Relaxed structures from a DFT study of AlH3F adsorbed on Rh(111)

They can include metastable forms and reference structures, such as a clean host or a free molecule. Learned potentials proposed many of the starting structures, and made any amorphous part.

A slab (AlFH3Rh64), relaxed in rev-vdW-DF2 with the first 32 atoms held:
69
Lattice="10.7803 0 0 -5.3901 9.336 0 0 0 22.5" pbc="T T F"
Rh 0 1.556 6
Rh 2.695 1.556 6
Rh 5.39 1.556 6
Rh 8.085 1.556 6
Rh -1.347 3.89 6
Rh 1.347 3.89 6
Rh 4.043 3.89 6
Rh 6.738 3.89 6
Rh -2.695 6.224 6
Rh 0 6.224 6
Rh 2.695 6.224 6
Rh 5.39 6.224 6
Rh -4.043 8.558 6
Rh -1.348 8.558 6
Rh 1.348 8.558 6
Rh 4.043 8.558 6
Rh 1.347 0.778 8.2
Rh 4.043 0.778 8.2
Rh 6.738 0.778 8.2
Rh 9.433 0.778 8.2
Rh 0 3.112 8.2
Rh 2.695 3.112 8.2
Rh 5.39 3.112 8.2
Rh 8.085 3.112 8.2
Rh -1.347 5.446 8.2
Rh 1.347 5.446 8.2
Rh 4.043 5.446 8.2
Rh 6.738 5.446 8.2
Rh -2.695 7.78 8.2
Rh 0 7.78 8.2
Rh 2.695 7.78 8.2
Rh 5.39 7.78 8.2
Rh 5.39 0 10.364
Rh 10.769 0 10.366
Rh 1.338 2.339 10.369
Rh 4.042 2.339 10.369
Rh 6.739 2.326 10.364
Rh 9.423 2.327 10.365
Rh 0.001 4.681 10.365
Rh 2.69 4.678 10.366
Rh 5.378 4.681 10.364
Rh 8.079 4.672 10.361
Rh -1.34 7.005 10.364
Rh 1.355 7.012 10.392
Rh 4.025 7.012 10.391
Rh 6.721 7.006 10.364
Rh -2.7 9.334 10.369
Rh 2.69 9.325 10.392
Rh 0 1.571 12.527
Rh 2.685 1.562 12.528
Rh 5.371 1.576 12.528
Rh 8.074 1.592 12.532
Rh -1.357 3.896 12.524
Rh 1.335 3.882 12.527
Rh 4.041 3.88 12.529
Rh 6.732 3.895 12.523
Rh -2.703 6.227 12.523
Rh -0.037 6.216 12.532
Rh 5.411 6.212 12.533
Rh -4.035 8.564 12.529
Rh -1.374 8.565 12.528
Rh 2.691 6.176 12.645
Rh 4.082 8.586 12.645
Rh 1.286 8.593 12.652
H 2.67 5.791 14.212
H 0.945 8.789 14.216
H 4.402 8.799 14.212
Al 2.682 7.787 14.497
F 2.685 7.786 16.154

A slab (AlFH3Rh64), relaxed in rev-vdW-DF2 with the first 32 atoms held:
69
Lattice="10.7803 0 0 -5.3901 9.336 0 0 0 22.5" pbc="T T F"
Rh 0 1.556 6
Rh 2.695 1.556 6
Rh 5.39 1.556 6
Rh 8.085 1.556 6
Rh -1.347 3.89 6
Rh 1.347 3.89 6
Rh 4.043 3.89 6
Rh 6.738 3.89 6
Rh -2.695 6.224 6
Rh 0 6.224 6
Rh 2.695 6.224 6
Rh 5.39 6.224 6
Rh -4.043 8.558 6
Rh -1.348 8.558 6
Rh 1.348 8.558 6
Rh 4.043 8.558 6
Rh 1.347 0.778 8.2
Rh 4.043 0.778 8.2
Rh 6.738 0.778 8.2
Rh 9.433 0.778 8.2
Rh 0 3.112 8.2
Rh 2.695 3.112 8.2
Rh 5.39 3.112 8.2
Rh 8.085 3.112 8.2
Rh -1.347 5.446 8.2
Rh 1.347 5.446 8.2
Rh 4.043 5.446 8.2
Rh 6.738 5.446 8.2
Rh -2.695 7.78 8.2
Rh 0 7.78 8.2
Rh 2.695 7.78 8.2
Rh 5.39 7.78 8.2
Rh 2.685 0.006 10.369
Rh 5.384 0.014 10.367
Rh 8.083 0.005 10.369
Rh 1.345 2.339 10.362
Rh 4.045 2.35 10.375
Rh 9.422 2.34 10.361
Rh 6.724 2.35 10.373
Rh -0.006 4.667 10.369
Rh 2.704 4.672 10.373
Rh 5.383 4.672 10.4
Rh 8.064 4.672 10.373
Rh -1.364 7 10.367
Rh 1.352 6.999 10.366
Rh 4.043 6.993 10.373
Rh 6.725 6.992 10.375
Rh 5.384 9.335 10.362
Rh 2.678 1.546 12.528
Rh 5.382 1.535 12.529
Rh 8.085 1.541 12.528
Rh -0.008 1.56 12.524
Rh -1.335 3.898 12.529
Rh 1.317 3.896 12.529
Rh -2.681 6.241 12.53
Rh -0.012 6.234 12.527
Rh 2.655 6.247 12.531
Rh -4.042 8.577 12.528
Rh -1.352 8.56 12.528
Rh 1.332 8.563 12.527
Rh 4.022 8.581 12.529
Rh 3.974 3.864 12.637
Rh 6.794 3.856 12.642
Rh 5.378 6.297 12.636
H 3.641 3.714 14.21
H 7.103 3.68 14.216
H 5.34 6.661 14.209
Al 5.384 4.673 14.473
F 5.382 4.672 16.13

A slab (AlFH3Rh64), relaxed in rev-vdW-DF2 with the first 32 atoms held:
69
Lattice="10.7803 0 0 -5.3901 9.336 0 0 0 22.5" pbc="T T F"
Rh 0 1.556 6
Rh 2.695 1.556 6
Rh 5.39 1.556 6
Rh 8.085 1.556 6
Rh -1.347 3.89 6
Rh 1.347 3.89 6
Rh 4.043 3.89 6
Rh 6.738 3.89 6
Rh -2.695 6.224 6
Rh 0 6.224 6
Rh 2.695 6.224 6
Rh 5.39 6.224 6
Rh -4.043 8.558 6
Rh -1.348 8.558 6
Rh 1.348 8.558 6
Rh 4.043 8.558 6
Rh 1.347 0.778 8.2
Rh 4.043 0.778 8.2
Rh 6.738 0.778 8.2
Rh 9.433 0.778 8.2
Rh 0 3.112 8.2
Rh 2.695 3.112 8.2
Rh 5.39 3.112 8.2
Rh 8.085 3.112 8.2
Rh -1.347 5.446 8.2
Rh 1.347 5.446 8.2
Rh 4.043 5.446 8.2
Rh 6.738 5.446 8.2
Rh -2.695 7.78 8.2
Rh 0 7.78 8.2
Rh 2.695 7.78 8.2
Rh 5.39 7.78 8.2
Rh 2.696 0 10.363
Rh 10.769 0 10.364
Rh -1.352 2.345 10.364
Rh 1.342 2.348 10.367
Rh 4.036 2.344 10.365
Rh 6.731 2.337 10.362
Rh -2.697 4.674 10.364
Rh 0.001 4.681 10.373
Rh 2.683 4.682 10.373
Rh 5.38 4.674 10.362
Rh -1.349 7.006 10.365
Rh 1.341 6.999 10.395
Rh 4.031 7.005 10.366
Rh 6.732 7.001 10.373
Rh 0.005 9.325 10.377
Rh 2.68 9.326 10.379
Rh -0.006 1.561 12.528
Rh 2.683 1.562 12.527
Rh 5.378 1.57 12.524
Rh 8.081 1.568 12.523
Rh -1.363 3.879 12.528
Rh 1.339 3.88 12.536
Rh 4.041 3.876 12.528
Rh 6.729 3.89 12.526
Rh -2.723 6.23 12.535
Rh 5.401 6.229 12.534
Rh -4.053 8.572 12.527
Rh -1.38 8.58 12.527
Rh 4.054 8.576 12.525
Rh -0.053 6.212 12.628
Rh 2.733 6.208 12.633
Rh 1.337 8.598 12.569
H -0.65 6.303 14.12
H 3.279 6.261 14.147
Al 1.328 6.564 14.69
F 1.328 8.289 14.902
H 1.314 5.752 16.049
